Relaxed point defects in Y2ZrN3 (I4/mmm)

Each is one defect in a periodic cell, named by the atoms that it adds and removes. Nearby atoms may have rearranged, and its site needn't be the most stable one. Unless it was free, the lattice is the bulk crystal's, which may come from another functional.

One N vacancy (N26Y18Zr9), relaxed in r2SCAN:
53
Lattice="-5.0766 -5.0766 -7.151 -5.0766 5.0766 -7.151 5.0766 5.0766 -7.151" pbc="T T T"
Y -5.077 1.696 -16.66
Y -1.696 5.077 -16.66
N -3.382 3.382 -16.56
N -5.077 1.679 -14.302
N -1.685 1.685 -14.302
Zr -3.274 3.274 -14.302
N -1.679 5.077 -14.302
N -6.768 0 -12.013
N -3.386 0 -12.013
N 0 0 -11.954
N -3.382 3.382 -12.044
N 0 3.386 -12.013
N 0 6.768 -12.013
Y -5.077 1.696 -11.944
Y -1.682 1.682 -11.933
Y -1.696 5.077 -11.944
Y -3.381 0 -9.509
Y 0 0 -9.499
Y -3.395 3.395 -9.52
Y 0 3.381 -9.509
N -5.077 -1.691 -9.44
N -1.694 -1.694 -9.409
N -5.077 1.691 -9.44
N -1.694 1.694 -9.409
N 1.694 1.694 -9.409
N -1.691 5.077 -9.44
N 1.691 5.077 -9.44
N -3.392 -3.392 -7.151
Zr -1.803 -1.803 -7.151
Zr -5.077 -1.655 -7.151
N -3.397 0 -7.151
Zr -5.077 1.655 -7.151
Zr -1.803 1.803 -7.151
Zr 1.803 1.803 -7.151
N -3.392 3.392 -7.151
N 0 3.397 -7.151
N 3.392 3.392 -7.151
Zr -1.655 5.077 -7.151
Zr 1.655 5.077 -7.151
N -1.694 -1.694 -4.893
N -1.694 1.694 -4.893
N 1.694 1.694 -4.893
Y -3.395 -3.395 -4.782
Y -3.381 0 -4.793
Y 0 0 -4.803
Y -3.395 3.395 -4.782
Y 0 3.381 -4.793
Y 3.395 3.395 -4.782
Y -1.682 -1.682 -2.369
Y -1.682 1.682 -2.369
Y 1.682 1.682 -2.369
N 0 0 -2.347
Zr 0 0 0
